Relaxed structures from a DFT study of these cases:
- trimethylgallium adsorbed on amorphous HfO2 with 6.7 OH per nm²
- the reaction O-H* + GaMe3 → O-GaMe2* + CH4 (GaMe3 = trimethylgallium) on amorphous HfO2 with 6.7 OH per nm²
- the reaction GaMe3 → GaMe2* + Me* (GaMe3 = trimethylgallium) on amorphous HfO2 with 6.7 OH per nm²

They can include metastable forms and reference structures, such as a clean host or a free molecule. Learned potentials proposed many of the starting structures, and made any amorphous part.

A slab (C3GaH23Hf28O63), relaxed in r2SCAN+rVV10 with the first 49 atoms held:
118
Lattice="11.0452 0 0 -0.3012 10.8186 0 0 0 32.5" pbc="T T F"
H 3.936 6.808 6
O 4.146 7.474 6.655
H 0.503 1.544 7.021
H 2.618 3.776 7.006
O 1.034 0.885 7.479
O 1.971 3.436 7.627
H 6.892 8.544 7.691
O 1.544 9.102 7.87
O 9.528 8.735 8.066
Hf 3.057 7.979 8.209
H 4.377 10.627 8.22
O 2.018 6.307 8.3
O 4.565 9.685 8.312
O 6.901 8.256 8.61
Hf -0.088 9.996 8.558
O 10.165 4.413 8.75
Hf 2.333 1.742 8.914
O 4.261 1.958 8.916
Hf 1.026 4.792 8.981
H 6.879 6.044 8.958
O 9.872 0.572 9.287
O 6.962 5.309 9.578
O 7.57 2.533 9.751
Hf 8.725 8.243 9.782
O 1.72 0.124 9.932
Hf 5.617 9.168 10.042
O 1.548 3.061 10.13
Hf 8.717 4.309 10.109
O 3.958 7.954 10.117
Hf 5.618 2.347 10.356
O 9.403 6.454 10.39
O 10.53 9.066 10.431
O 5.564 0.263 10.567
Hf 8.797 1.012 10.78
O 7.66 9.826 10.836
O 0.983 5.385 10.872
O 5.046 4.194 10.951
O 6.887 7.56 10.973
O 9.74 2.813 11.216
Hf 6.206 5.764 11.69
O 1.466 8.172 11.661
Hf 0.732 10.249 11.7
Hf -0.152 6.857 11.828
Hf 0.517 3.438 11.92
O 7.726 4.499 11.956
O 4.279 2.08 12.061
O 6.846 1.814 12.203
Hf 3.387 7.977 12.179
O 5.192 9.052 12.168
O 9.957 0.17 12.259
O 0.982 1.478 12.336
O 4.171 6.115 12.325
Hf 5.159 0.301 12.641
O 10.293 5.038 12.588
O 2.796 10.182 12.552
Hf 4.02 4.004 12.76
O 9.403 8.098 12.816
Hf 7.384 8.686 12.756
O 2.084 3.875 13.159
O 6.747 6.871 13.464
O 6.699 10.45 13.498
Hf 7.473 3.123 13.603
O 5.773 4.256 13.588
O 0.448 9.904 13.728
O 0.4 6.862 13.911
Hf 10.785 1.065 13.983
O -0.075 3.153 14.219
O 3.023 8.113 14.242
O 8.853 1.731 14.279
O 4.44 0.138 14.538
Hf 10.24 5.146 14.572
O 8.282 4.709 14.804
Hf 10.165 8.601 14.778
Hf 2.249 10.088 14.76
H 5.746 4.933 14.855
O 7.905 8.733 14.893
O 6.529 1.863 15.036
O 3.196 5.21 15.001
O 1.568 1.228 15.066
Hf 7.903 0.138 15.155
Hf 1.86 3.328 15.16
O 3.899 2.877 15.275
Hf 7.466 6.65 15.369
Hf 1.931 6.802 15.37
O 9.612 10.521 15.361
O 9.488 6.822 15.608
O 0.751 5.041 15.817
O 5.839 5.37 15.778
O 0.996 8.625 15.852
Hf 4.914 1.353 16.08
O 3.119 10.699 16.708
O 6.585 0.047 16.778
Hf 4.191 4.693 16.786
O 2.373 3.587 17.237
O 2.956 6.466 17.163
O 6.851 7.314 17.208
H 6.218 10.123 17.396
H 2.538 10.731 17.473
O 5.078 2.852 17.578
H 6.11 6.783 17.578
H 1.699 4.133 17.657
H 9.226 9.729 17.7
H 9.998 8.15 17.918
H 3.157 6.93 17.98
H 5.588 2.873 18.389
O 4.983 5.594 18.415
C 9.338 8.886 18.386
H 5.226 9.108 18.9
H 5.666 5.299 19.022
Ga 7.633 8.065 18.956
H 8.008 5.527 19.323
H 9.867 9.271 19.263
C 6.126 9.262 19.509
H 6.37 10.328 19.501
C 7.78 6.369 19.987
H 6.867 6.139 20.547
H 5.838 9.014 20.534
H 8.592 6.418 20.718

A slab (C3GaH23Hf28O63), relaxed in r2SCAN+rVV10 with the first 49 atoms held:
118
Lattice="11.0452 0 0 -0.3012 10.8186 0 0 0 32.5" pbc="T T F"
H 3.936 6.808 6
O 4.146 7.474 6.655
H 0.503 1.544 7.021
H 2.618 3.776 7.006
O 1.034 0.885 7.479
O 1.971 3.436 7.627
H 6.892 8.544 7.691
O 1.544 9.102 7.87
O 9.528 8.735 8.066
Hf 3.057 7.979 8.209
H 4.377 10.627 8.22
O 2.018 6.307 8.3
O 4.565 9.685 8.312
O 6.901 8.256 8.61
Hf -0.088 9.996 8.558
O 10.165 4.413 8.75
Hf 2.333 1.742 8.914
O 4.261 1.958 8.916
Hf 1.026 4.792 8.981
H 6.879 6.044 8.958
O 9.872 0.572 9.287
O 6.962 5.309 9.578
O 7.57 2.533 9.751
Hf 8.725 8.243 9.782
O 1.72 0.124 9.932
Hf 5.617 9.168 10.042
O 1.548 3.061 10.13
Hf 8.717 4.309 10.109
O 3.958 7.954 10.117
Hf 5.618 2.347 10.356
O 9.403 6.454 10.39
O 10.53 9.066 10.431
O 5.564 0.263 10.567
Hf 8.797 1.012 10.78
O 7.66 9.826 10.836
O 0.983 5.385 10.872
O 5.046 4.194 10.951
O 6.887 7.56 10.973
O 9.74 2.813 11.216
Hf 6.206 5.764 11.69
O 1.466 8.172 11.661
Hf 0.732 10.249 11.7
Hf -0.152 6.857 11.828
Hf 0.517 3.438 11.92
O 7.726 4.499 11.956
O 4.279 2.08 12.061
O 6.846 1.814 12.203
Hf 3.387 7.977 12.179
O 5.192 9.052 12.168
O 9.959 0.167 12.257
O 0.983 1.478 12.335
O 4.174 6.115 12.327
Hf 5.155 0.3 12.638
O 10.294 5.038 12.589
O 2.798 10.181 12.551
Hf 4.023 4.002 12.766
O 9.405 8.098 12.809
Hf 7.388 8.693 12.75
O 2.085 3.88 13.159
O 6.748 6.876 13.462
O 6.697 10.454 13.495
Hf 7.477 3.123 13.604
O 5.776 4.254 13.595
O 0.45 9.904 13.728
O 0.396 6.865 13.914
Hf 10.786 1.065 13.983
O -0.073 3.153 14.219
O 3.024 8.113 14.242
O 8.855 1.73 14.269
O 4.439 0.146 14.536
Hf 10.237 5.147 14.574
O 8.281 4.707 14.799
Hf 10.163 8.602 14.775
Hf 2.25 10.088 14.761
H 5.763 4.916 14.872
O 7.915 8.742 14.874
O 3.204 5.213 15.006
O 1.568 1.228 15.066
O 6.548 1.865 15.066
Hf 7.904 0.136 15.152
Hf 1.862 3.327 15.159
O 3.901 2.871 15.264
Hf 7.454 6.661 15.358
Hf 1.93 6.802 15.37
O 9.616 10.523 15.362
O 9.476 6.825 15.608
O 0.753 5.041 15.814
O 5.855 5.361 15.793
O 0.999 8.625 15.851
Hf 4.916 1.353 16.082
O 3.118 10.697 16.707
Hf 4.191 4.699 16.792
O 6.256 10.795 16.754
O 6.755 7.464 17.121
O 2.378 3.583 17.234
O 2.943 6.464 17.169
H 6.151 9.949 17.214
H 6.017 6.944 17.505
H 2.533 10.729 17.469
O 5.08 2.855 17.578
H 1.702 4.121 17.661
H 10.07 8.335 17.751
H 9.084 9.809 17.816
H 3.137 6.93 17.986
H 5.594 2.886 18.386
O 4.975 5.612 18.411
C 9.35 8.895 18.354
H 8.093 5.261 18.527
H 5.733 5.344 18.938
Ga 7.786 7.819 18.901
H 9.886 9.217 19.253
C 8.147 5.92 19.403
H 6.193 9.794 19.515
H 5.372 8.236 19.726
H 9.153 5.805 19.815
C 6.323 8.761 19.852
H 7.456 5.536 20.161
H 6.526 8.805 20.926

A slab (C3GaH23Hf28O63), relaxed in r2SCAN+rVV10 with the first 49 atoms held:
118
Lattice="11.0452 0 0 -0.3012 10.8186 0 0 0 32.5" pbc="T T F"
H 3.936 6.808 6
O 4.146 7.474 6.655
H 0.503 1.544 7.021
H 2.618 3.776 7.006
O 1.034 0.885 7.479
O 1.971 3.436 7.627
H 6.892 8.544 7.691
O 1.544 9.102 7.87
O 9.528 8.735 8.066
Hf 3.057 7.979 8.209
H 4.377 10.627 8.22
O 2.018 6.307 8.3
O 4.565 9.685 8.312
O 6.901 8.256 8.61
Hf -0.088 9.996 8.558
O 10.165 4.413 8.75
Hf 2.333 1.742 8.914
O 4.261 1.958 8.916
Hf 1.026 4.792 8.981
H 6.879 6.044 8.958
O 9.872 0.572 9.287
O 6.962 5.309 9.578
O 7.57 2.533 9.751
Hf 8.725 8.243 9.782
O 1.72 0.124 9.932
Hf 5.617 9.168 10.042
O 1.548 3.061 10.13
Hf 8.717 4.309 10.109
O 3.958 7.954 10.117
Hf 5.618 2.347 10.356
O 9.403 6.454 10.39
O 10.53 9.066 10.431
O 5.564 0.263 10.567
Hf 8.797 1.012 10.78
O 7.66 9.826 10.836
O 0.983 5.385 10.872
O 5.046 4.194 10.951
O 6.887 7.56 10.973
O 9.74 2.813 11.216
Hf 6.206 5.764 11.69
O 1.466 8.172 11.661
Hf 0.732 10.249 11.7
Hf -0.152 6.857 11.828
Hf 0.517 3.438 11.92
O 7.726 4.499 11.956
O 4.279 2.08 12.061
O 6.846 1.814 12.203
Hf 3.387 7.977 12.179
O 5.192 9.052 12.168
O 9.959 0.167 12.257
O 0.983 1.478 12.335
O 4.176 6.115 12.329
Hf 5.155 0.3 12.637
O 10.295 5.038 12.591
O 2.798 10.18 12.55
Hf 7.389 8.694 12.749
Hf 4.023 4.004 12.766
O 9.406 8.1 12.804
O 2.086 3.875 13.159
O 6.751 6.875 13.466
O 6.698 10.456 13.492
Hf 7.477 3.124 13.606
O 5.773 4.251 13.6
O 0.451 9.904 13.727
O 0.396 6.865 13.913
Hf 10.787 1.065 13.983
O -0.073 3.153 14.221
O 3.025 8.111 14.241
O 8.856 1.73 14.264
O 4.44 0.146 14.534
Hf 10.233 5.147 14.577
O 8.276 4.71 14.794
Hf 10.162 8.603 14.77
Hf 2.25 10.087 14.759
H 5.764 4.917 14.879
O 7.917 8.746 14.868
O 3.203 5.206 15.004
Hf 7.908 0.136 15.148
O 1.571 1.226 15.064
O 6.553 1.864 15.074
Hf 1.86 3.327 15.16
O 3.901 2.866 15.277
Hf 7.447 6.665 15.362
Hf 1.931 6.799 15.368
O 9.619 10.523 15.363
O 9.471 6.83 15.598
O 0.752 5.043 15.815
O 5.853 5.364 15.799
O 1.001 8.623 15.85
Hf 4.92 1.344 16.083
O 3.117 10.695 16.707
O 6.25 10.761 16.74
Hf 4.189 4.686 16.792
O 6.714 7.541 17.097
H 6.145 9.877 17.126
O 2.372 3.58 17.237
O 2.948 6.46 17.165
H 5.982 7.03 17.496
H 2.521 10.746 17.461
O 5.083 2.844 17.582
H 1.695 4.118 17.664
H 10.157 8.552 17.671
H 7.939 4.988 17.861
H 8.889 9.769 17.92
H 3.131 6.917 17.99
H 9.597 5.469 18.211
C 9.351 8.87 18.339
H 5.603 2.879 18.387
O 4.963 5.588 18.422
C 8.566 5.552 18.565
Ga 8.017 7.47 18.747
H 5.723 5.318 18.942
H 9.831 9.183 19.272
H 8.505 5.027 19.524
H 6.379 8.983 20.026
H 5.861 7.307 20.226
C 6.735 7.959 20.174
H 7.228 7.932 21.15

A slab (C3GaH23Hf28O63), relaxed in r2SCAN+rVV10 with the first 49 atoms held:
118
Lattice="11.0452 0 0 -0.3012 10.8186 0 0 0 32.5" pbc="T T F"
H 3.936 6.808 6
O 4.146 7.474 6.655
H 0.503 1.544 7.021
H 2.618 3.776 7.006
O 1.034 0.885 7.479
O 1.971 3.436 7.627
H 6.892 8.544 7.691
O 1.544 9.102 7.87
O 9.528 8.735 8.066
Hf 3.057 7.979 8.209
H 4.377 10.627 8.22
O 2.018 6.307 8.3
O 4.565 9.685 8.312
O 6.901 8.256 8.61
Hf -0.088 9.996 8.558
O 10.165 4.413 8.75
Hf 2.333 1.742 8.914
O 4.261 1.958 8.916
Hf 1.026 4.792 8.981
H 6.879 6.044 8.958
O 9.872 0.572 9.287
O 6.962 5.309 9.578
O 7.57 2.533 9.751
Hf 8.725 8.243 9.782
O 1.72 0.124 9.932
Hf 5.617 9.168 10.042
O 1.548 3.061 10.13
Hf 8.717 4.309 10.109
O 3.958 7.954 10.117
Hf 5.618 2.347 10.356
O 9.403 6.454 10.39
O 10.53 9.066 10.431
O 5.564 0.263 10.567
Hf 8.797 1.012 10.78
O 7.66 9.826 10.836
O 0.983 5.385 10.872
O 5.046 4.194 10.951
O 6.887 7.56 10.973
O 9.74 2.813 11.216
Hf 6.206 5.764 11.69
O 1.466 8.172 11.661
Hf 0.732 10.249 11.7
Hf -0.152 6.857 11.828
Hf 0.517 3.438 11.92
O 7.726 4.499 11.956
O 4.279 2.08 12.061
O 6.846 1.814 12.203
Hf 3.387 7.977 12.179
O 5.192 9.052 12.168
O 9.966 0.175 12.263
O 0.99 1.493 12.344
O 4.172 6.127 12.353
Hf 5.16 0.301 12.635
O 10.288 5.045 12.607
O 2.792 10.19 12.56
Hf 7.389 8.706 12.744
Hf 4.031 3.947 12.816
O 9.427 8.104 12.797
O 2.063 3.993 13.164
O 6.759 6.91 13.472
O 6.699 10.473 13.484
Hf 7.483 3.155 13.584
O 5.804 4.332 13.588
O 0.453 9.92 13.729
O 0.422 6.834 13.944
Hf 10.782 1.074 13.99
O -0.047 3.172 14.229
O 8.859 1.756 14.262
O 3.009 8.122 14.26
O 4.473 0.101 14.54
Hf 10.222 5.151 14.594
Hf 10.152 8.634 14.749
O 3.881 2.811 14.804
O 8.29 4.728 14.78
O 7.948 8.794 14.835
Hf 2.26 10.118 14.758
H 5.785 4.941 14.874
O 1.586 1.234 15.041
O 6.539 1.919 15.036
Hf 7.887 0.17 15.145
Hf 1.882 3.32 15.125
O 3.142 5.228 15.148
Hf 7.444 6.75 15.391
Hf 1.918 6.874 15.394
O 9.614 10.545 15.382
O 9.487 6.87 15.59
O 5.863 5.404 15.801
O 0.984 8.67 15.872
Hf 4.84 1.484 15.973
O 0.682 4.998 15.999
O 3.395 0 16.698
O 6.487 0.037 16.688
H 9.975 2.226 16.808
Hf 4.239 4.904 16.875
O 6.674 7.717 16.954
H 6.044 9.958 17.034
O 2.772 3.324 17.108
H 8.358 4.682 17.205
O 2.98 6.64 17.19
H 0.576 1.817 17.27
H 2.771 0.103 17.423
O 5.328 3.076 17.359
H 6.279 3.227 17.403
C 10.756 2.424 17.55
H 6.142 7.239 17.608
Ga 10.877 4.403 17.84
H 2.184 3.333 17.874
C 9.006 5.071 17.996
H 8.921 6.157 18.05
H 3.077 7.107 18.023
H 10.39 2.014 18.498
O 4.94 5.76 18.548
H 8.642 4.66 18.945
H 5.602 5.321 19.088
H 0.949 6.234 19.234
H 2.063 4.877 19.272
C 1.004 5.143 19.254
H 0.58 4.818 20.21

A slab (C3GaH23Hf28O63), relaxed in r2SCAN+rVV10 with the first 49 atoms held:
118
Lattice="11.0452 0 0 -0.3012 10.8186 0 0 0 32.5" pbc="T T F"
H 3.936 6.808 6
O 4.146 7.474 6.655
H 0.503 1.544 7.021
H 2.618 3.776 7.006
O 1.034 0.885 7.479
O 1.971 3.436 7.627
H 6.892 8.544 7.691
O 1.544 9.102 7.87
O 9.528 8.735 8.066
Hf 3.057 7.979 8.209
H 4.377 10.627 8.22
O 2.018 6.307 8.3
O 4.565 9.685 8.312
O 6.901 8.256 8.61
Hf -0.088 9.996 8.558
O 10.165 4.413 8.75
Hf 2.333 1.742 8.914
O 4.261 1.958 8.916
Hf 1.026 4.792 8.981
H 6.879 6.044 8.958
O 9.872 0.572 9.287
O 6.962 5.309 9.578
O 7.57 2.533 9.751
Hf 8.725 8.243 9.782
O 1.72 0.124 9.932
Hf 5.617 9.168 10.042
O 1.548 3.061 10.13
Hf 8.717 4.309 10.109
O 3.958 7.954 10.117
Hf 5.618 2.347 10.356
O 9.403 6.454 10.39
O 10.53 9.066 10.431
O 5.564 0.263 10.567
Hf 8.797 1.012 10.78
O 7.66 9.826 10.836
O 0.983 5.385 10.872
O 5.046 4.194 10.951
O 6.887 7.56 10.973
O 9.74 2.813 11.216
Hf 6.206 5.764 11.69
O 1.466 8.172 11.661
Hf 0.732 10.249 11.7
Hf -0.152 6.857 11.828
Hf 0.517 3.438 11.92
O 7.726 4.499 11.956
O 4.279 2.08 12.061
O 6.846 1.814 12.203
Hf 3.387 7.977 12.179
O 5.192 9.052 12.168
O 9.96 0.161 12.254
O 0.978 1.477 12.336
O 4.177 6.114 12.331
O 2.797 10.17 12.544
Hf 5.165 0.301 12.633
O 10.301 5.037 12.599
Hf 4.025 4.005 12.763
O 9.406 8.093 12.788
Hf 7.383 8.706 12.752
O 2.091 3.851 13.167
O 6.746 6.884 13.475
O 6.687 10.462 13.515
Hf 7.484 3.126 13.607
O 5.77 4.242 13.612
O 0.45 9.902 13.724
O 0.389 6.866 13.919
Hf 10.783 1.062 13.985
O 8.851 1.717 14.237
O -0.076 3.151 14.234
O 3.017 8.112 14.241
O 4.397 0.192 14.512
Hf 10.226 5.147 14.587
Hf 10.155 8.592 14.747
O 8.284 4.691 14.788
O 7.95 8.764 14.84
Hf 2.239 10.085 14.753
H 5.805 4.865 14.907
O 3.197 5.203 14.996
O 1.566 1.228 15.069
O 6.561 1.878 15.116
Hf 7.923 0.132 15.18
Hf 1.86 3.32 15.168
O 3.911 2.869 15.335
Hf 7.414 6.707 15.386
Hf 1.923 6.806 15.369
O 9.639 10.514 15.38
O 9.455 6.838 15.615
O 0.754 5.034 15.828
O 5.887 5.304 15.836
O 0.99 8.619 15.856
Hf 4.935 1.298 16.077
O 6.121 10.572 16.594
H 8.584 2.042 16.723
O 3.093 10.679 16.706
Hf 4.19 4.686 16.764
H 6.034 9.616 16.808
O 6.508 7.737 16.859
O 2.975 6.468 17.137
H 8.096 4.843 17.191
O 2.408 3.543 17.266
H 5.951 7.243 17.477
H 2.488 10.683 17.451
O 5.257 2.8 17.672
H 1.751 4.072 17.733
C 8.517 1.717 17.768
H 8.213 0.676 17.867
H 3.157 6.869 17.991
H 9.528 1.808 18.175
C 7.989 4.82 18.279
H 4.814 2.691 18.524
O 4.772 5.468 18.533
H 7.43 5.692 18.614
Ga 7.33 3.004 18.699
H 9 4.895 18.695
H 5.5 5.104 19.042
H 6.054 1.527 20.394
C 6.47 2.538 20.413
H 5.676 3.233 20.701
H 7.214 2.561 21.214

A slab (C3GaH23Hf28O63), relaxed in r2SCAN+rVV10 with the first 49 atoms held:
118
Lattice="11.0452 0 0 -0.3012 10.8186 0 0 0 32.5" pbc="T T F"
H 3.936 6.808 6
O 4.146 7.474 6.655
H 0.503 1.544 7.021
H 2.618 3.776 7.006
O 1.034 0.885 7.479
O 1.971 3.436 7.627
H 6.892 8.544 7.691
O 1.544 9.102 7.87
O 9.528 8.735 8.066
Hf 3.057 7.979 8.209
H 4.377 10.627 8.22
O 2.018 6.307 8.3
O 4.565 9.685 8.312
O 6.901 8.256 8.61
Hf -0.088 9.996 8.558
O 10.165 4.413 8.75
Hf 2.333 1.742 8.914
O 4.261 1.958 8.916
Hf 1.026 4.792 8.981
H 6.879 6.044 8.958
O 9.872 0.572 9.287
O 6.962 5.309 9.578
O 7.57 2.533 9.751
Hf 8.725 8.243 9.782
O 1.72 0.124 9.932
Hf 5.617 9.168 10.042
O 1.548 3.061 10.13
Hf 8.717 4.309 10.109
O 3.958 7.954 10.117
Hf 5.618 2.347 10.356
O 9.403 6.454 10.39
O 10.53 9.066 10.431
O 5.564 0.263 10.567
Hf 8.797 1.012 10.78
O 7.66 9.826 10.836
O 0.983 5.385 10.872
O 5.046 4.194 10.951
O 6.887 7.56 10.973
O 9.74 2.813 11.216
Hf 6.206 5.764 11.69
O 1.466 8.172 11.661
Hf 0.732 10.249 11.7
Hf -0.152 6.857 11.828
Hf 0.517 3.438 11.92
O 7.726 4.499 11.956
O 4.279 2.08 12.061
O 6.846 1.814 12.203
Hf 3.387 7.977 12.179
O 5.192 9.052 12.168
O 9.959 0.166 12.257
O 0.982 1.478 12.334
O 4.175 6.115 12.329
Hf 5.155 0.3 12.637
O 10.294 5.037 12.591
O 2.799 10.18 12.55
Hf 7.388 8.694 12.75
Hf 4.022 4.005 12.765
O 9.405 8.099 12.805
O 2.086 3.873 13.159
O 6.75 6.875 13.466
O 6.697 10.456 13.492
Hf 7.476 3.124 13.606
O 5.772 4.25 13.601
O 0.451 9.904 13.727
O 0.397 6.864 13.912
Hf 10.787 1.065 13.983
O -0.073 3.153 14.222
O 3.026 8.111 14.241
O 8.856 1.73 14.265
O 4.439 0.147 14.535
Hf 10.234 5.146 14.576
O 8.277 4.709 14.796
Hf 10.163 8.603 14.769
Hf 2.25 10.087 14.76
H 5.763 4.918 14.881
O 7.916 8.745 14.869
O 3.203 5.204 15.003
Hf 7.908 0.135 15.149
O 1.57 1.226 15.065
O 6.553 1.864 15.077
Hf 1.861 3.327 15.161
O 3.9 2.866 15.282
Hf 7.45 6.662 15.361
Hf 1.932 6.799 15.368
O 9.619 10.523 15.362
O 9.472 6.829 15.596
O 0.752 5.044 15.814
O 5.852 5.364 15.8
O 1.001 8.622 15.849
Hf 4.92 1.343 16.086
O 3.117 10.69 16.708
O 6.252 10.761 16.743
Hf 4.189 4.686 16.794
O 6.735 7.525 17.106
H 6.148 9.88 17.132
O 2.371 3.583 17.239
O 2.95 6.461 17.163
H 6.002 7.016 17.508
H 2.524 10.732 17.464
O 5.083 2.843 17.584
H 1.694 4.121 17.667
H 10.174 8.564 17.68
H 8.904 9.78 17.917
H 7.886 4.962 18.03
H 3.136 6.918 17.987
H 9.568 5.483 18.096
C 9.366 8.886 18.344
H 5.611 2.881 18.384
O 4.96 5.588 18.424
C 8.601 5.57 18.6
Ga 8.036 7.483 18.761
H 5.71 5.318 18.959
H 9.844 9.207 19.275
H 8.701 5.101 19.583
H 6.319 8.975 19.961
C 6.734 7.983 20.167
H 5.896 7.29 20.266
H 7.231 8.042 21.139

A slab (C2GaH19Hf28O63), relaxed in r2SCAN+rVV10 with the first 49 atoms held:
113
Lattice="11.0452 0 0 -0.3012 10.8186 0 0 0 32.5" pbc="T T F"
H 3.936 6.808 6
O 4.146 7.474 6.655
H 0.503 1.544 7.021
H 2.618 3.776 7.006
O 1.034 0.885 7.479
O 1.971 3.436 7.627
H 6.892 8.544 7.691
O 1.544 9.102 7.87
O 9.528 8.735 8.066
Hf 3.057 7.979 8.209
H 4.377 10.627 8.22
O 2.018 6.307 8.3
O 4.565 9.685 8.312
O 6.901 8.256 8.61
Hf -0.088 9.996 8.558
O 10.165 4.413 8.75
Hf 2.333 1.742 8.914
O 4.261 1.958 8.916
Hf 1.026 4.792 8.981
H 6.879 6.044 8.958
O 9.872 0.572 9.287
O 6.962 5.309 9.578
O 7.57 2.533 9.751
Hf 8.725 8.243 9.782
O 1.72 0.124 9.932
Hf 5.617 9.168 10.042
O 1.548 3.061 10.13
Hf 8.717 4.309 10.109
O 3.958 7.954 10.117
Hf 5.618 2.347 10.356
O 9.403 6.454 10.39
O 10.53 9.066 10.431
O 5.564 0.263 10.567
Hf 8.797 1.012 10.78
O 7.66 9.826 10.836
O 0.983 5.385 10.872
O 5.046 4.194 10.951
O 6.887 7.56 10.973
O 9.74 2.813 11.216
Hf 6.206 5.764 11.69
O 1.466 8.172 11.661
Hf 0.732 10.249 11.7
Hf -0.152 6.857 11.828
Hf 0.517 3.438 11.92
O 7.726 4.499 11.956
O 4.279 2.08 12.061
O 6.846 1.814 12.203
Hf 3.387 7.977 12.179
O 5.192 9.052 12.168
O 9.952 0.163 12.263
O 0.976 1.471 12.337
O 4.174 6.118 12.322
Hf 5.157 0.303 12.637
O 10.293 5.037 12.584
O 2.798 10.182 12.557
Hf 4.024 4.009 12.779
O 9.401 8.097 12.813
Hf 7.378 8.678 12.758
O 2.083 3.853 13.141
O 6.753 6.869 13.457
O 6.699 10.449 13.501
Hf 7.487 3.13 13.593
O 5.79 4.264 13.593
O 0.452 9.908 13.728
O 0.404 6.867 13.909
Hf 10.777 1.055 13.981
O -0.083 3.151 14.207
O 8.853 1.722 14.276
O 3.034 8.125 14.257
O 4.45 0.15 14.539
Hf 10.265 5.161 14.568
O 8.303 4.719 14.802
H 5.756 4.982 14.826
Hf 10.18 8.592 14.758
Hf 2.26 10.081 14.752
O 3.215 5.214 14.906
O 7.899 8.723 14.903
O 1.553 1.228 15.066
O 6.548 1.878 15.053
Hf 1.848 3.302 15.128
Hf 7.897 0.137 15.153
O 3.898 2.887 15.196
Hf 7.5 6.635 15.377
Hf 1.968 6.8 15.424
O 9.607 10.507 15.384
O 9.525 6.832 15.627
O 0.775 5.029 15.805
O 5.83 5.43 15.752
O 0.996 8.632 15.853
Hf 4.911 1.394 16.065
Hf 4.154 4.741 16.687
O 3.106 10.751 16.691
O 6.561 0.035 16.781
O 2.387 3.578 17.196
O 2.961 6.429 17.156
O 7.073 7.12 17.303
H 6.075 10.054 17.29
O 5.058 2.913 17.528
H 2.535 10.772 17.463
H 1.71 4.143 17.589
H 7.727 7.592 17.824
H 4.523 8.974 17.783
H 5.885 6.104 18.14
H 5.568 3.062 18.327
O 5.077 5.601 18.404
C 4.501 8.674 18.832
Ga 3.683 6.898 18.895
H 5.521 8.622 19.221
H 3.951 9.429 19.396
H 2.485 4.976 20.06
C 2.533 6.054 20.232
H 1.518 6.452 20.175
H 2.9 6.215 21.246

A slab (C2GaH19Hf28O63), relaxed in r2SCAN+rVV10 with the first 49 atoms held:
113
Lattice="11.0452 0 0 -0.3012 10.8186 0 0 0 32.5" pbc="T T F"
H 3.936 6.808 6
O 4.146 7.474 6.655
H 0.503 1.544 7.021
H 2.618 3.776 7.006
O 1.034 0.885 7.479
O 1.971 3.436 7.627
H 6.892 8.544 7.691
O 1.544 9.102 7.87
O 9.528 8.735 8.066
Hf 3.057 7.979 8.209
H 4.377 10.627 8.22
O 2.018 6.307 8.3
O 4.565 9.685 8.312
O 6.901 8.256 8.61
Hf -0.088 9.996 8.558
O 10.165 4.413 8.75
Hf 2.333 1.742 8.914
O 4.261 1.958 8.916
Hf 1.026 4.792 8.981
H 6.879 6.044 8.958
O 9.872 0.572 9.287
O 6.962 5.309 9.578
O 7.57 2.533 9.751
Hf 8.725 8.243 9.782
O 1.72 0.124 9.932
Hf 5.617 9.168 10.042
O 1.548 3.061 10.13
Hf 8.717 4.309 10.109
O 3.958 7.954 10.117
Hf 5.618 2.347 10.356
O 9.403 6.454 10.39
O 10.53 9.066 10.431
O 5.564 0.263 10.567
Hf 8.797 1.012 10.78
O 7.66 9.826 10.836
O 0.983 5.385 10.872
O 5.046 4.194 10.951
O 6.887 7.56 10.973
O 9.74 2.813 11.216
Hf 6.206 5.764 11.69
O 1.466 8.172 11.661
Hf 0.732 10.249 11.7
Hf -0.152 6.857 11.828
Hf 0.517 3.438 11.92
O 7.726 4.499 11.956
O 4.279 2.08 12.061
O 6.846 1.814 12.203
Hf 3.387 7.977 12.179
O 5.192 9.052 12.168
O 9.952 0.163 12.262
O 0.976 1.472 12.337
O 4.174 6.118 12.322
Hf 5.158 0.303 12.637
O 10.292 5.038 12.584
O 2.797 10.183 12.556
Hf 4.025 4.007 12.783
O 9.402 8.098 12.813
Hf 7.379 8.678 12.757
O 2.082 3.858 13.14
O 6.756 6.869 13.456
O 6.7 10.449 13.501
Hf 7.488 3.131 13.592
O 5.793 4.267 13.593
O 0.452 9.909 13.728
O 0.405 6.867 13.909
Hf 10.777 1.056 13.981
O -0.083 3.151 14.205
O 8.853 1.723 14.277
O 3.034 8.126 14.257
O 4.45 0.148 14.537
Hf 10.265 5.161 14.568
O 8.304 4.718 14.805
H 5.758 4.984 14.824
Hf 10.181 8.593 14.758
Hf 2.26 10.082 14.752
O 3.217 5.218 14.906
O 7.9 8.724 14.903
O 6.548 1.878 15.05
O 1.553 1.229 15.066
Hf 1.848 3.302 15.126
Hf 7.897 0.138 15.153
O 3.898 2.887 15.18
Hf 7.501 6.637 15.378
Hf 1.967 6.801 15.423
O 9.607 10.507 15.383
O 9.526 6.832 15.627
O 0.776 5.029 15.805
O 5.83 5.434 15.75
O 0.995 8.633 15.852
Hf 4.909 1.398 16.06
Hf 4.155 4.748 16.687
O 3.106 10.756 16.689
O 6.559 0.038 16.778
O 2.393 3.576 17.192
O 2.959 6.432 17.157
O 7.074 7.122 17.303
H 6.073 10.057 17.289
O 5.064 2.92 17.519
H 2.535 10.777 17.462
H 1.716 4.138 17.589
H 7.727 7.593 17.826
H 4.5 8.999 17.796
H 5.886 6.115 18.136
H 5.603 3.073 18.298
O 5.079 5.609 18.4
C 4.498 8.68 18.839
Ga 3.683 6.902 18.896
H 5.525 8.622 19.207
H 3.961 9.428 19.425
H 2.493 4.974 20.06
C 2.541 6.051 20.235
H 1.525 6.448 20.188
H 2.915 6.208 21.248
